Relaxed structures from a DFT study of an adlayer of CN on Si-terminated tetragonal WSi2(112)

They can include metastable forms and reference structures, such as a clean host or a free molecule. Learned potentials proposed many of the starting structures, and made any amorphous part.

A slab (C8N8Si60W24), relaxed in rev-vdW-DF2 with the first 48 atoms held:
100
Lattice="12.8777 0 0 -3.2607 9.6582 0 0 0 25" pbc="T T F"
Si 3.079 3.092 6
Si 9.518 3.092 6
Si -0.154 6.311 6
Si 6.285 6.311 6
Si 3.051 9.531 6
Si 9.49 9.531 6
Si 5.51 2.3 6.67
Si 11.949 2.3 6.67
Si 2.276 5.519 6.67
Si 8.715 5.519 6.67
Si -0.957 8.739 6.67
Si 5.482 8.739 6.67
W 1.479 1.485 7.322
W 7.918 1.485 7.322
W 4.685 4.705 7.322
W 11.124 4.705 7.322
W 1.451 7.924 7.322
W 7.89 7.924 7.322
Si 3.887 0.671 7.973
Si 10.326 0.671 7.973
Si 0.654 3.89 7.973
Si 7.093 3.89 7.973
Si 3.86 7.109 7.973
Si 10.299 7.109 7.973
Si 3.085 3.098 8.643
Si 9.524 3.098 8.643
Si -0.148 6.317 8.643
Si 6.29 6.317 8.643
Si 3.057 9.537 8.643
Si 9.496 9.537 8.643
W 5.493 2.283 9.294
W 11.932 2.283 9.294
W 2.26 5.503 9.294
W 8.699 5.503 9.294
W -0.973 8.722 9.294
W 5.465 8.722 9.294
Si 1.462 1.468 9.946
Si 7.901 1.468 9.946
Si 4.668 4.688 9.946
Si 11.107 4.688 9.946
Si 1.435 7.907 9.946
Si 7.874 7.907 9.946
Si 3.893 0.676 10.616
Si 10.332 0.676 10.616
Si 0.66 3.896 10.616
Si 7.099 3.896 10.616
Si 3.866 7.115 10.616
Si 10.304 7.115 10.616
W -0.168 6.321 11.231
W 3.088 3.074 11.28
W 9.541 3.084 11.294
W 6.294 6.331 11.276
W 3.033 9.524 11.283
W 9.478 9.521 11.326
Si 5.51 2.299 11.876
Si 11.978 2.291 11.888
Si 2.236 5.516 11.889
Si 8.704 5.516 11.877
Si 5.48 8.733 11.913
Si -1.024 8.757 11.931
Si 11.172 4.709 12.581
Si 1.525 7.86 12.63
Si 7.898 7.91 12.736
Si 7.884 1.458 12.768
Si 4.675 4.671 12.758
Si 1.469 1.459 12.87
W 7.119 3.902 13.124
W 3.875 7.101 13.143
W 0.68 3.94 13.156
W 3.939 0.737 13.257
W 10.307 0.722 13.26
W 10.362 7.015 13.255
Si 3.076 3.082 13.878
Si 9.523 3.094 13.868
Si 6.353 6.201 13.867
Si 3.07 9.494 13.875
Si 12.614 0.293 14.069
Si -0.304 8.019 14.184
Si 5.814 2.226 14.503
Si 2.513 5.401 14.502
Si 8.825 5.385 14.511
Si -0.441 5.72 14.541
Si 5.489 8.336 14.509
Si 11.889 2.657 14.572
C 9.88 8.05 14.922
C 3.414 0.086 15.145
C 9.784 0.212 15.16
N 9.549 8.967 15.643
N -0.205 8.891 15.923
N 5.983 9.203 16.041
C 5.707 2.139 16.336
C 2.494 5.397 16.341
C 8.543 5.467 16.323
C -0.845 5.619 16.334
C 11.776 2.365 16.383
N 5.643 2.104 17.501
N 11.7 2.102 17.517
N 2.552 5.443 17.506
N 8.255 5.55 17.451
N -1.143 5.608 17.462

A slab (C8N8Si60W24), relaxed in rev-vdW-DF2 with the first 48 atoms held:
100
Lattice="12.8777 0 0 -3.2607 9.6582 0 0 0 25" pbc="T T F"
Si 3.079 3.092 6
Si 9.518 3.092 6
Si -0.154 6.311 6
Si 6.285 6.311 6
Si 3.051 9.531 6
Si 9.49 9.531 6
Si 5.51 2.3 6.67
Si 11.949 2.3 6.67
Si 2.276 5.519 6.67
Si 8.715 5.519 6.67
Si -0.957 8.739 6.67
Si 5.482 8.739 6.67
W 1.479 1.485 7.322
W 7.918 1.485 7.322
W 4.685 4.705 7.322
W 11.124 4.705 7.322
W 1.451 7.924 7.322
W 7.89 7.924 7.322
Si 3.887 0.671 7.973
Si 10.326 0.671 7.973
Si 0.654 3.89 7.973
Si 7.093 3.89 7.973
Si 3.86 7.109 7.973
Si 10.299 7.109 7.973
Si 3.085 3.098 8.643
Si 9.524 3.098 8.643
Si -0.148 6.317 8.643
Si 6.29 6.317 8.643
Si 3.057 9.537 8.643
Si 9.496 9.537 8.643
W 5.493 2.283 9.294
W 11.932 2.283 9.294
W 2.26 5.503 9.294
W 8.699 5.503 9.294
W -0.973 8.722 9.294
W 5.465 8.722 9.294
Si 1.462 1.468 9.946
Si 7.901 1.468 9.946
Si 4.668 4.688 9.946
Si 11.107 4.688 9.946
Si 1.435 7.907 9.946
Si 7.874 7.907 9.946
Si 3.893 0.676 10.616
Si 10.332 0.676 10.616
Si 0.66 3.896 10.616
Si 7.099 3.896 10.616
Si 3.866 7.115 10.616
Si 10.304 7.115 10.616
W 3.082 3.111 11.23
W 3.066 9.537 11.285
W 9.482 9.524 11.255
W 9.549 3.055 11.351
W -0.142 6.321 11.373
W 6.277 6.318 11.358
Si 5.475 8.741 11.85
Si 5.454 2.331 11.892
Si 11.953 2.255 11.876
Si 8.643 5.5 11.896
Si 2.265 5.528 11.998
Si -1.02 8.744 12.027
Si 1.527 1.469 12.497
Si 11.275 4.639 12.617
Si 7.951 7.89 12.597
Si 7.905 1.423 12.675
Si 4.733 4.637 12.716
Si 1.416 7.916 12.746
W 3.926 0.731 13.141
W 10.26 7.035 13.096
W 0.747 3.823 13.174
W 7.183 3.774 13.214
W 3.879 7.268 13.248
W 10.388 0.673 13.254
Si 2.925 9.539 13.841
Si 9.427 2.781 14.103
Si 6.15 6.856 14.087
Si 9.428 5.045 14.202
Si -0.473 6.897 14.244
Si -0.428 1.922 14.32
Si 2.964 4.505 14.281
C 7.088 8.52 14.434
Si 5.66 2.181 14.463
Si 2.439 2.204 14.585
Si 5.209 9.165 14.564
C 0.182 4.816 14.821
C 6.844 4.899 14.832
Si 9.647 8.492 14.873
C 3.303 6.462 15.03
Si -0.217 9.067 15.082
N 8.051 9.183 15.148
C 1.011 1.161 15.275
N 6.547 5.854 15.539
N -0.219 5.665 15.588
N -1.983 9.525 15.575
N 2.969 5.589 15.804
C 5.393 2.41 16.273
C 5.108 9.461 16.375
C 0.723 8.858 16.657
N 5.184 2.663 17.393
N 8.312 0.091 17.503
N 1.447 8.651 17.547

A slab (C8N8Si60W24), relaxed in rev-vdW-DF2 with the first 48 atoms held:
100
Lattice="12.8777 0 0 -3.2607 9.6582 0 0 0 25" pbc="T T F"
Si 3.079 3.092 6
Si 9.518 3.092 6
Si -0.154 6.311 6
Si 6.285 6.311 6
Si 3.051 9.531 6
Si 9.49 9.531 6
Si 5.51 2.3 6.67
Si 11.949 2.3 6.67
Si 2.276 5.519 6.67
Si 8.715 5.519 6.67
Si -0.957 8.739 6.67
Si 5.482 8.739 6.67
W 1.479 1.485 7.322
W 7.918 1.485 7.322
W 4.685 4.705 7.322
W 11.124 4.705 7.322
W 1.451 7.924 7.322
W 7.89 7.924 7.322
Si 3.887 0.671 7.973
Si 10.326 0.671 7.973
Si 0.654 3.89 7.973
Si 7.093 3.89 7.973
Si 3.86 7.109 7.973
Si 10.299 7.109 7.973
Si 3.085 3.098 8.643
Si 9.524 3.098 8.643
Si -0.148 6.317 8.643
Si 6.29 6.317 8.643
Si 3.057 9.537 8.643
Si 9.496 9.537 8.643
W 5.493 2.283 9.294
W 11.932 2.283 9.294
W 2.26 5.503 9.294
W 8.699 5.503 9.294
W -0.973 8.722 9.294
W 5.465 8.722 9.294
Si 1.462 1.468 9.946
Si 7.901 1.468 9.946
Si 4.668 4.688 9.946
Si 11.107 4.688 9.946
Si 1.435 7.907 9.946
Si 7.874 7.907 9.946
Si 3.893 0.676 10.616
Si 10.332 0.676 10.616
Si 0.66 3.896 10.616
Si 7.099 3.896 10.616
Si 3.866 7.115 10.616
Si 10.304 7.115 10.616
W 3.081 3.116 11.31
W 9.52 3.116 11.31
W -0.173 6.292 11.327
W 6.266 6.292 11.327
W 3.071 9.521 11.288
W 9.51 9.521 11.288
Si 5.493 2.297 11.872
Si 11.932 2.297 11.872
Si 2.224 5.553 11.902
Si 8.662 5.553 11.902
Si -0.927 8.713 11.867
Si 5.512 8.713 11.867
Si 1.485 1.438 12.601
Si 7.923 1.438 12.601
Si 4.744 4.666 12.665
Si 11.183 4.666 12.665
Si 1.41 7.87 12.848
Si 7.849 7.87 12.848
W 3.933 0.686 13.123
W 10.372 0.686 13.123
W 0.721 3.805 13.253
W 7.16 3.805 13.253
W 3.854 7.188 13.253
W 10.292 7.187 13.253
Si 3.046 9.517 13.859
Si 9.485 9.517 13.859
Si 3.043 2.8 13.96
Si 9.482 2.8 13.96
Si -0.292 6.773 14.127
Si 6.147 6.773 14.126
Si 2.802 5.011 14.3
Si 9.241 5.01 14.301
Si 5.711 2.113 14.495
Si 12.151 2.113 14.494
Si -0.996 9.136 14.565
Si 5.443 9.136 14.564
C 0.149 4.797 14.912
C 6.587 4.797 14.912
C 3.307 6.694 15.171
C 9.745 6.693 15.171
N -0.22 5.696 15.643
N 6.218 5.695 15.643
N 2.886 5.882 15.977
N 9.324 5.881 15.977
C 5.501 2.196 16.319
C 11.94 2.196 16.319
C -1.199 9.056 16.392
C 5.239 9.055 16.391
N 5.356 2.283 17.474
N 11.787 2.288 17.472
N -1.339 9.046 17.551
N 5.1 9.042 17.55

A slab (C10N10Si60W24), relaxed in rev-vdW-DF2 with the first 48 atoms held:
104
Lattice="12.8777 0 0 -3.2607 9.6582 0 0 0 25" pbc="T T F"
Si 3.079 3.092 6
Si 9.518 3.092 6
Si -0.154 6.311 6
Si 6.285 6.311 6
Si 3.051 9.531 6
Si 9.49 9.531 6
Si 5.51 2.3 6.67
Si 11.949 2.3 6.67
Si 2.276 5.519 6.67
Si 8.715 5.519 6.67
Si -0.957 8.739 6.67
Si 5.482 8.739 6.67
W 1.479 1.485 7.322
W 7.918 1.485 7.322
W 4.685 4.705 7.322
W 11.124 4.705 7.322
W 1.451 7.924 7.322
W 7.89 7.924 7.322
Si 3.887 0.671 7.973
Si 10.326 0.671 7.973
Si 0.654 3.89 7.973
Si 7.093 3.89 7.973
Si 3.86 7.109 7.973
Si 10.299 7.109 7.973
Si 3.085 3.098 8.643
Si 9.524 3.098 8.643
Si -0.148 6.317 8.643
Si 6.29 6.317 8.643
Si 3.057 9.537 8.643
Si 9.496 9.537 8.643
W 5.493 2.283 9.294
W 11.932 2.283 9.294
W 2.26 5.503 9.294
W 8.699 5.503 9.294
W -0.973 8.722 9.294
W 5.465 8.722 9.294
Si 1.462 1.468 9.946
Si 7.901 1.468 9.946
Si 4.668 4.688 9.946
Si 11.107 4.688 9.946
Si 1.435 7.907 9.946
Si 7.874 7.907 9.946
Si 3.893 0.676 10.616
Si 10.332 0.676 10.616
Si 0.66 3.896 10.616
Si 7.099 3.896 10.616
Si 3.866 7.115 10.616
Si 10.304 7.115 10.616
W 3.082 3.097 11.244
W -0.153 6.315 11.249
W 9.546 3.067 11.29
W 3.063 9.532 11.303
W 9.477 9.524 11.265
W 6.269 6.327 11.374
Si 5.45 2.303 11.922
Si 8.629 5.505 11.898
Si 5.464 8.759 11.87
Si 11.937 2.229 12.008
Si 2.226 5.544 11.986
Si -1.018 8.676 12.136
Si 1.534 1.458 12.474
Si 7.959 1.475 12.616
Si -1.538 4.671 12.554
Si 1.428 7.947 12.601
Si 7.96 7.907 12.594
Si 4.749 4.635 12.678
W 3.918 0.706 13.179
W 0.76 3.839 13.157
W 7.156 3.764 13.204
W 10.269 7.014 13.158
W 3.862 7.245 13.239
W 10.317 0.721 13.301
Si 2.917 9.508 13.878
Si 9.475 4.803 14.045
Si 6.143 6.871 14.084
Si 2.975 4.597 14.254
C 7.104 8.518 14.374
Si 5.691 2.154 14.499
Si 2.506 2.327 14.534
Si 9.143 2.588 14.587
Si 5.191 9.14 14.61
Si -0.667 2.295 14.68
C 0.311 4.962 14.711
Si 9.611 8.678 14.737
C 6.827 4.904 14.818
Si -0.919 7.124 14.847
C 3.296 6.488 15.057
N 8.012 9.243 15.118
C 0.959 1.439 15.301
Si -0.269 9.279 15.289
N 1.185 0.14 15.44
N -0.006 5.813 15.518
N 6.556 5.863 15.518
N 2.992 5.616 15.84
C 5.239 2.548 16.24
C 8.609 2.491 16.349
C 11.662 3.032 16.287
C 5.097 8.922 16.43
C 0.453 9.418 16.975
N 4.818 2.974 17.242
N 11.412 3.566 17.294
N 8.182 2.443 17.434
N 4.98 8.673 17.562
N 1.01 9.356 17.997

A slab (C10N10Si60W24), relaxed in rev-vdW-DF2 with the first 48 atoms held:
104
Lattice="12.8777 0 0 -3.2607 9.6582 0 0 0 25" pbc="T T F"
Si 3.079 3.092 6
Si 9.518 3.092 6
Si -0.154 6.311 6
Si 6.285 6.311 6
Si 3.051 9.531 6
Si 9.49 9.531 6
Si 5.51 2.3 6.67
Si 11.949 2.3 6.67
Si 2.276 5.519 6.67
Si 8.715 5.519 6.67
Si -0.957 8.739 6.67
Si 5.482 8.739 6.67
W 1.479 1.485 7.322
W 7.918 1.485 7.322
W 4.685 4.705 7.322
W 11.124 4.705 7.322
W 1.451 7.924 7.322
W 7.89 7.924 7.322
Si 3.887 0.671 7.973
Si 10.326 0.671 7.973
Si 0.654 3.89 7.973
Si 7.093 3.89 7.973
Si 3.86 7.109 7.973
Si 10.299 7.109 7.973
Si 3.085 3.098 8.643
Si 9.524 3.098 8.643
Si -0.148 6.317 8.643
Si 6.29 6.317 8.643
Si 3.057 9.537 8.643
Si 9.496 9.537 8.643
W 5.493 2.283 9.294
W 11.932 2.283 9.294
W 2.26 5.503 9.294
W 8.699 5.503 9.294
W -0.973 8.722 9.294
W 5.465 8.722 9.294
Si 1.462 1.468 9.946
Si 7.901 1.468 9.946
Si 4.668 4.688 9.946
Si 11.107 4.688 9.946
Si 1.435 7.907 9.946
Si 7.874 7.907 9.946
Si 3.893 0.676 10.616
Si 10.332 0.676 10.616
Si 0.66 3.896 10.616
Si 7.099 3.896 10.616
Si 3.866 7.115 10.616
Si 10.304 7.115 10.616
W 3.078 3.102 11.231
W 9.517 3.102 11.231
W -0.171 6.296 11.325
W 6.268 6.296 11.325
W 3.064 9.53 11.292
W 9.503 9.53 11.292
Si 5.464 2.298 11.899
Si 11.903 2.298 11.899
Si 2.218 5.532 11.938
Si 8.657 5.532 11.938
Si -0.935 8.725 11.889
Si 5.504 8.726 11.889
Si 1.523 1.482 12.562
Si 7.961 1.482 12.562
Si 4.804 4.641 12.628
Si 11.242 4.641 12.629
Si 1.42 7.902 12.843
Si 7.858 7.902 12.843
W 3.903 0.715 13.157
W 10.342 0.716 13.157
W 0.745 3.779 13.245
W 7.184 3.779 13.245
W 3.853 7.183 13.225
W 10.292 7.182 13.225
Si 3.046 9.527 13.875
Si 9.485 9.526 13.875
Si -0.291 6.8 14.082
Si 6.148 6.8 14.082
Si 2.975 4.759 14.177
Si 9.413 4.759 14.177
Si 5.63 2.158 14.503
Si 12.069 2.158 14.503
Si 2.746 2.469 14.561
Si 9.185 2.469 14.561
Si -1.06 9.125 14.589
Si 5.379 9.125 14.589
C 0.242 4.837 14.887
C 6.681 4.837 14.887
C 3.301 6.533 15.1
C 9.74 6.533 15.1
N -0.089 5.763 15.594
N 6.35 5.764 15.594
N 2.98 5.674 15.889
N 9.419 5.674 15.889
C 5.476 2.261 16.325
C 11.915 2.262 16.325
C 2.349 2.371 16.349
C 8.787 2.371 16.349
C -1.15 8.795 16.393
C 5.289 8.794 16.393
N 5.354 2.348 17.483
N 11.792 2.348 17.482
N 2.057 2.37 17.479
N 8.495 2.369 17.479
N -1.219 8.498 17.519
N 5.221 8.497 17.519

A slab (C10N10Si60W24), relaxed in rev-vdW-DF2 with the first 48 atoms held:
104
Lattice="12.8777 0 0 -3.2607 9.6582 0 0 0 25" pbc="T T F"
Si 3.079 3.092 6
Si 9.518 3.092 6
Si -0.154 6.311 6
Si 6.285 6.311 6
Si 3.051 9.531 6
Si 9.49 9.531 6
Si 5.51 2.3 6.67
Si 11.949 2.3 6.67
Si 2.276 5.519 6.67
Si 8.715 5.519 6.67
Si -0.957 8.739 6.67
Si 5.482 8.739 6.67
W 1.479 1.485 7.322
W 7.918 1.485 7.322
W 4.685 4.705 7.322
W 11.124 4.705 7.322
W 1.451 7.924 7.322
W 7.89 7.924 7.322
Si 3.887 0.671 7.973
Si 10.326 0.671 7.973
Si 0.654 3.89 7.973
Si 7.093 3.89 7.973
Si 3.86 7.109 7.973
Si 10.299 7.109 7.973
Si 3.085 3.098 8.643
Si 9.524 3.098 8.643
Si -0.148 6.317 8.643
Si 6.29 6.317 8.643
Si 3.057 9.537 8.643
Si 9.496 9.537 8.643
W 5.493 2.283 9.294
W 11.932 2.283 9.294
W 2.26 5.503 9.294
W 8.699 5.503 9.294
W -0.973 8.722 9.294
W 5.465 8.722 9.294
Si 1.462 1.468 9.946
Si 7.901 1.468 9.946
Si 4.668 4.688 9.946
Si 11.107 4.688 9.946
Si 1.435 7.907 9.946
Si 7.874 7.907 9.946
Si 3.893 0.676 10.616
Si 10.332 0.676 10.616
Si 0.66 3.896 10.616
Si 7.099 3.896 10.616
Si 3.866 7.115 10.616
Si 10.304 7.115 10.616
W 3.083 3.106 11.229
W 9.552 3.072 11.3
W 3.068 9.539 11.292
W 9.482 9.511 11.262
W -0.145 6.324 11.373
W 6.276 6.327 11.37
Si 11.923 2.221 11.899
Si 5.455 2.316 11.904
Si 8.608 5.538 11.873
Si 5.469 8.75 11.863
Si 2.273 5.521 11.993
Si -1.038 8.731 12.041
Si 1.52 1.453 12.494
Si -1.506 4.597 12.534
Si 7.963 1.459 12.629
Si 7.969 7.916 12.629
Si 4.742 4.625 12.707
Si 1.438 7.928 12.726
W 3.917 0.721 13.139
W 7.173 3.748 13.222
W 0.772 3.804 13.167
W 10.259 7.004 13.177
W 3.869 7.255 13.236
W 10.329 0.692 13.308
Si 9.5 4.616 13.854
Si 2.932 9.533 13.86
Si 6.137 6.822 14.068
Si -0.378 6.907 14.194
Si -0.464 1.946 14.342
Si 2.985 4.511 14.277
C 7.104 8.474 14.39
Si 5.677 2.143 14.487
Si 2.452 2.212 14.566
Si 5.208 9.095 14.6
Si 9.188 2.511 14.669
C 0.214 4.813 14.808
C 6.816 4.881 14.841
C 3.303 6.458 15.03
Si 9.569 8.52 15.139
Si -0.223 9.073 15.091
C 9.847 6.637 15.162
N 7.976 9.212 15.159
C 1.015 1.181 15.265
N 6.515 5.835 15.534
N -0.166 5.685 15.556
N -1.984 9.565 15.608
N 2.986 5.585 15.809
C 5.342 2.37 16.282
N 9.563 7.014 16.295
C 5.119 9.032 16.43
C 8.959 2.643 16.489
C 0.727 8.826 16.649
N 5.032 2.613 17.381
N 1.465 8.597 17.523
N 8.841 2.804 17.639
N 5.039 8.946 17.589

A slab (C10N10Si60W24), relaxed in rev-vdW-DF2 with the first 48 atoms held:
104
Lattice="12.8777 0 0 -3.2607 9.6582 0 0 0 25" pbc="T T F"
Si 3.079 3.092 6
Si 9.518 3.092 6
Si -0.154 6.311 6
Si 6.285 6.311 6
Si 3.051 9.531 6
Si 9.49 9.531 6
Si 5.51 2.3 6.67
Si 11.949 2.3 6.67
Si 2.276 5.519 6.67
Si 8.715 5.519 6.67
Si -0.957 8.739 6.67
Si 5.482 8.739 6.67
W 1.479 1.485 7.322
W 7.918 1.485 7.322
W 4.685 4.705 7.322
W 11.124 4.705 7.322
W 1.451 7.924 7.322
W 7.89 7.924 7.322
Si 3.887 0.671 7.973
Si 10.326 0.671 7.973
Si 0.654 3.89 7.973
Si 7.093 3.89 7.973
Si 3.86 7.109 7.973
Si 10.299 7.109 7.973
Si 3.085 3.098 8.643
Si 9.524 3.098 8.643
Si -0.148 6.317 8.643
Si 6.29 6.317 8.643
Si 3.057 9.537 8.643
Si 9.496 9.537 8.643
W 5.493 2.283 9.294
W 11.932 2.283 9.294
W 2.26 5.503 9.294
W 8.699 5.503 9.294
W -0.973 8.722 9.294
W 5.465 8.722 9.294
Si 1.462 1.468 9.946
Si 7.901 1.468 9.946
Si 4.668 4.688 9.946
Si 11.107 4.688 9.946
Si 1.435 7.907 9.946
Si 7.874 7.907 9.946
Si 3.893 0.676 10.616
Si 10.332 0.676 10.616
Si 0.66 3.896 10.616
Si 7.099 3.896 10.616
Si 3.866 7.115 10.616
Si 10.304 7.115 10.616
W 3.083 3.113 11.23
W 9.534 3.064 11.251
W 3.065 9.546 11.293
W 9.48 9.518 11.296
W -0.156 6.315 11.393
W 6.279 6.315 11.367
Si 11.91 2.248 11.906
Si 5.461 2.328 11.914
Si 8.659 5.466 11.932
Si 5.462 8.75 11.857
Si 2.264 5.53 11.99
Si -0.993 8.747 12.017
Si 1.521 1.48 12.492
Si 7.968 1.483 12.595
Si 11.273 4.594 12.623
Si 7.945 7.868 12.572
Si 4.747 4.627 12.701
Si 1.432 7.936 12.731
W 3.921 0.739 13.137
W 10.286 7.041 13.142
W 0.75 3.822 13.163
W 3.863 7.266 13.229
W 10.326 0.684 13.286
W 7.2 3.775 13.256
Si 2.934 9.533 13.868
Si 6.12 6.814 14.068
Si 9.444 4.731 14.167
Si -0.381 6.942 14.209
Si 2.979 4.532 14.261
C 7.154 8.436 14.33
Si -0.493 2.011 14.394
Si 5.728 2.124 14.502
Si 2.451 2.242 14.559
Si 9.205 2.486 14.631
Si 9.659 8.848 14.579
Si 5.233 9.09 14.587
C 0.208 4.845 14.8
C 6.746 4.882 14.866
C 3.292 6.473 15.024
C 9.772 6.489 15.044
Si -0.216 9.105 15.103
N 8.021 9.187 15.098
C 1.012 1.221 15.275
N -0.151 5.717 15.559
N 6.392 5.825 15.551
N -1.973 9.572 15.581
N 2.972 5.6 15.8
N 9.455 5.695 15.908
C 5.328 2.373 16.281
C 8.921 2.484 16.45
C 5.171 8.936 16.412
C 0.734 8.87 16.661
N 4.965 2.635 17.359
N 1.483 8.641 17.525
N 8.748 2.537 17.602
N 5.1 8.755 17.561

A slab (C12N12Si60W24), relaxed in rev-vdW-DF2 with the first 48 atoms held:
108
Lattice="12.8777 0 0 -3.2607 9.6582 0 0 0 25" pbc="T T F"
Si 3.079 3.092 6
Si 9.518 3.092 6
Si -0.154 6.311 6
Si 6.285 6.311 6
Si 3.051 9.531 6
Si 9.49 9.531 6
Si 5.51 2.3 6.67
Si 11.949 2.3 6.67
Si 2.276 5.519 6.67
Si 8.715 5.519 6.67
Si -0.957 8.739 6.67
Si 5.482 8.739 6.67
W 1.479 1.485 7.322
W 7.918 1.485 7.322
W 4.685 4.705 7.322
W 11.124 4.705 7.322
W 1.451 7.924 7.322
W 7.89 7.924 7.322
Si 3.887 0.671 7.973
Si 10.326 0.671 7.973
Si 0.654 3.89 7.973
Si 7.093 3.89 7.973
Si 3.86 7.109 7.973
Si 10.299 7.109 7.973
Si 3.085 3.098 8.643
Si 9.524 3.098 8.643
Si -0.148 6.317 8.643
Si 6.29 6.317 8.643
Si 3.057 9.537 8.643
Si 9.496 9.537 8.643
W 5.493 2.283 9.294
W 11.932 2.283 9.294
W 2.26 5.503 9.294
W 8.699 5.503 9.294
W -0.973 8.722 9.294
W 5.465 8.722 9.294
Si 1.462 1.468 9.946
Si 7.901 1.468 9.946
Si 4.668 4.688 9.946
Si 11.107 4.688 9.946
Si 1.435 7.907 9.946
Si 7.874 7.907 9.946
Si 3.893 0.676 10.616
Si 10.332 0.676 10.616
Si 0.66 3.896 10.616
Si 7.099 3.896 10.616
Si 3.866 7.115 10.616
Si 10.304 7.115 10.616
W 3.092 3.097 11.242
W 9.538 3.07 11.245
W -0.171 6.314 11.245
W 3.045 9.523 11.241
W 6.261 6.313 11.363
W 9.483 9.533 11.384
Si 8.661 5.457 11.94
Si 5.418 8.764 11.876
Si 5.452 2.249 11.977
Si 11.915 2.271 11.999
Si 2.209 5.576 11.958
Si -0.943 8.665 12.126
Si 1.582 1.484 12.48
Si 7.962 1.488 12.502
Si 7.929 7.833 12.539
Si 4.795 4.61 12.632
Si 11.287 4.677 12.608
Si 1.458 7.995 12.612
W 0.761 3.877 13.143
W 3.916 0.707 13.241
W 7.192 3.752 13.233
W 10.297 7.049 13.185
W 10.29 0.713 13.287
W 3.831 7.28 13.256
Si 6.087 6.883 14.099
Si 3.033 4.659 14.196
Si 9.444 4.698 14.172
Si 9.561 9.143 14.174
C 7.154 8.446 14.273
Si 5.849 2.015 14.529
Si 2.55 2.44 14.547
Si 2.66 9.28 14.466
Si 9.073 2.453 14.623
C 0.443 5.165 14.6
Si 5.161 9.165 14.574
Si -0.785 2.527 14.705
C 6.701 4.874 14.823
Si -0.765 7.431 14.77
C 9.637 6.494 15.045
N 8.012 9.232 15.002
C 3.375 6.455 15.077
N 1.048 0.397 15.196
C 0.864 1.719 15.257
N 0.223 6.121 15.312
N 6.358 5.818 15.505
Si -0.448 9.563 15.464
N 3.114 5.575 15.863
N 9.279 5.703 15.887
C 5.36 2.527 16.229
C 2.253 8.782 16.207
C 11.639 3.357 16.285
C 8.671 2.401 16.415
C 5.332 8.893 16.389
C 2.901 0.476 17.205
N 4.996 3.015 17.225
N 1.906 8.341 17.232
N 11.485 3.95 17.278
N 8.348 2.384 17.536
N 5.468 8.63 17.516
N 2.768 0.855 18.299

A slab (C12N12Si60W24), relaxed in rev-vdW-DF2 with the first 48 atoms held:
108
Lattice="12.8777 0 0 -3.2607 9.6582 0 0 0 25" pbc="T T F"
Si 3.079 3.092 6
Si 9.518 3.092 6
Si -0.154 6.311 6
Si 6.285 6.311 6
Si 3.051 9.531 6
Si 9.49 9.531 6
Si 5.51 2.3 6.67
Si 11.949 2.3 6.67
Si 2.276 5.519 6.67
Si 8.715 5.519 6.67
Si -0.957 8.739 6.67
Si 5.482 8.739 6.67
W 1.479 1.485 7.322
W 7.918 1.485 7.322
W 4.685 4.705 7.322
W 11.124 4.705 7.322
W 1.451 7.924 7.322
W 7.89 7.924 7.322
Si 3.887 0.671 7.973
Si 10.326 0.671 7.973
Si 0.654 3.89 7.973
Si 7.093 3.89 7.973
Si 3.86 7.109 7.973
Si 10.299 7.109 7.973
Si 3.085 3.098 8.643
Si 9.524 3.098 8.643
Si -0.148 6.317 8.643
Si 6.29 6.317 8.643
Si 3.057 9.537 8.643
Si 9.496 9.537 8.643
W 5.493 2.283 9.294
W 11.932 2.283 9.294
W 2.26 5.503 9.294
W 8.699 5.503 9.294
W -0.973 8.722 9.294
W 5.465 8.722 9.294
Si 1.462 1.468 9.946
Si 7.901 1.468 9.946
Si 4.668 4.688 9.946
Si 11.107 4.688 9.946
Si 1.435 7.907 9.946
Si 7.874 7.907 9.946
Si 3.893 0.676 10.616
Si 10.332 0.676 10.616
Si 0.66 3.896 10.616
Si 7.099 3.896 10.616
Si 3.866 7.115 10.616
Si 10.304 7.115 10.616
W 3.09 3.105 11.269
W 9.527 3.075 11.347
W -0.172 6.32 11.348
W 6.264 6.343 11.312
W 3.05 9.508 11.345
W 9.475 9.53 11.304
Si 5.715 2.193 11.823
Si 11.919 2.283 11.95
Si 8.631 5.528 11.86
Si 5.472 8.749 11.939
Si 2.242 5.477 11.967
Si -0.994 8.726 11.966
Si 4.62 4.855 12.55
Si 1.537 1.541 12.618
Si 11.207 4.643 12.646
Si 7.93 7.841 12.587
Si 1.403 7.873 12.647
Si 8.056 1.462 12.676
W 3.902 0.775 13.095
C 4.505 3.029 13.121
W 0.675 3.868 13.183
W 6.959 3.894 13.159
W 3.856 7.138 13.189
W 10.278 7.101 13.278
W 10.484 0.553 13.432
Si -3.067 9.505 13.819
Si 9.254 4.366 13.981
Si -0.102 6.089 13.965
Si 6.345 6.204 14.012
Si 3.083 9.274 14.076
N 7.286 1.129 14.289
N 3.925 2.597 14.398
Si -0.331 2.074 14.59
C 6.699 2.3 14.588
Si 5.566 8.449 14.573
C 9.985 2.083 14.663
C 0.398 9.186 14.667
Si 2.585 5.713 14.843
Si 2.381 3.405 14.923
N 4.904 0.152 15.042
Si -0.936 7.963 15.092
C 7.769 9.226 15.094
N 9.753 3.126 15.223
Si 8.615 6.891 15.189
Si 5.125 1.9 15.531
N 8.167 8.466 15.958
C 5.125 8.74 16.343
C -0.636 2.026 16.411
C 2.238 2.247 16.366
C 1.917 6.454 16.396
C 8.435 5.696 16.581
C -1.342 7.664 16.845
N 2.344 1.243 16.954
C 5.088 2.413 17.265
N 8.254 4.85 17.363
N 1.637 7.053 17.36
N 4.672 9.016 17.383
N 12.002 2.064 17.552
N -1.814 7.413 17.881
N 5.172 2.852 18.341
